Relaxed structures from a DFT study of gaseous BCl2(acac); name: (acetylacetonato)dichloroborane

They can include metastable forms and fragments. An ion may have rearranged or come apart. Learned potentials proposed many of the starting structures.

The cation of BCl2(acac) (1 B, 5 C, 2 Cl, 7 H and 2 O atoms, charge +1, doublet), relaxed in ωB97X-D3(BJ):
17
pbc="F F F"
B 0.155 0.249 1.852
Cl 1.426 -0.046 3.206
Cl -0.915 0.927 3.247
C -1.027 -2.434 -0.418
C -0.468 -1.124 -0.006
O -0.356 -0.954 1.293
C -0.077 -0.118 -0.887
C 0.44 1.07 -0.378
C 0.896 2.214 -1.205
O 0.554 1.247 0.92
H -2.024 -2.557 0.035
H -1.097 -2.522 -1.509
H -0.39 -3.238 -0.015
H -0.169 -0.262 -1.962
H 1.952 2.424 -0.973
H 0.32 3.11 -0.924
H 0.78 2.013 -2.276

The anion of BCl2(acac) (1 B, 5 C, 2 Cl, 7 H and 2 O atoms, charge -1, doublet), relaxed in ωB97X-D3(BJ):
17
pbc="F F F"
B 0.25 0.163 1.879
Cl 1.094 -0.306 3.48
Cl -1.07 1.517 2.261
C 1.697 1.729 -1.15
C 0.903 0.759 -0.336
O 1.233 0.731 0.98
C -0.102 -0.077 -0.816
C -0.757 -0.964 0.034
C -1.83 -1.926 -0.363
O -0.434 -1 1.352
H 2.78 1.524 -1.063
H 1.416 1.677 -2.214
H 1.536 2.763 -0.793
H -0.375 -0.042 -1.874
H -2.773 -1.703 0.169
H -1.549 -2.963 -0.099
H -2.02 -1.881 -1.447

The neutral form of BCl(acac) (1 B, 5 C, 1 Cl, 7 H and 2 O atoms, doublet), relaxed in ωB97X-D3(BJ):
16
pbc="F F F"
B -1.108 -1.226 1.127
Cl -2.08 -2.303 2.116
C 0.225 2.184 1.493
C -0.035 0.87 0.844
O -0.805 0.009 1.618
C 0.394 0.436 -0.4
C 0.078 -0.822 -0.888
C 0.464 -1.419 -2.195
O -0.692 -1.667 -0.094
H 0.836 2.824 0.84
H -0.721 2.707 1.715
H 0.755 2.05 2.451
H 1.001 1.104 -1.014
H 1.044 -2.346 -2.048
H 1.072 -0.713 -2.778
H -0.429 -1.686 -2.786

The cation of BCl(acac) (1 B, 5 C, 1 Cl, 7 H and 2 O atoms, charge +1, singlet), relaxed in ωB97X-D3(BJ):
16
pbc="F F F"
B -1.119 -1.245 1.143
Cl -2.06 -2.291 2.103
C 0.232 2.163 1.469
C -0.043 0.849 0.848
O -0.775 0.026 1.586
C 0.399 0.443 -0.407
C 0.065 -0.825 -0.87
C 0.461 -1.39 -2.179
O -0.667 -1.631 -0.114
H 0.838 2.804 0.817
H -0.726 2.656 1.702
H 0.749 2.002 2.43
H 1.002 1.112 -1.021
H 1.032 -2.318 -2.008
H 1.059 -0.683 -2.764
H -0.447 -1.673 -2.736

The anion of BCl(acac) (1 B, 5 C, 1 Cl, 7 H and 2 O atoms, charge -1, singlet), relaxed in ωB97X-D3(BJ):
16
pbc="F F F"
B -1.138 -1.173 1.119
Cl -1.979 -2.361 2.206
C 0.255 2.148 1.453
C -0.441 1.085 0.653
O -0.951 0.059 1.591
C 0.215 0.497 -0.458
C 0.117 -0.81 -0.839
C 0.543 -1.442 -2.121
O -0.778 -1.658 -0.098
H 0.698 2.894 0.769
H -0.433 2.69 2.126
H 1.082 1.747 2.094
H 0.835 1.155 -1.08
H 1.087 -2.393 -1.964
H 1.21 -0.759 -2.672
H -0.322 -1.678 -2.779
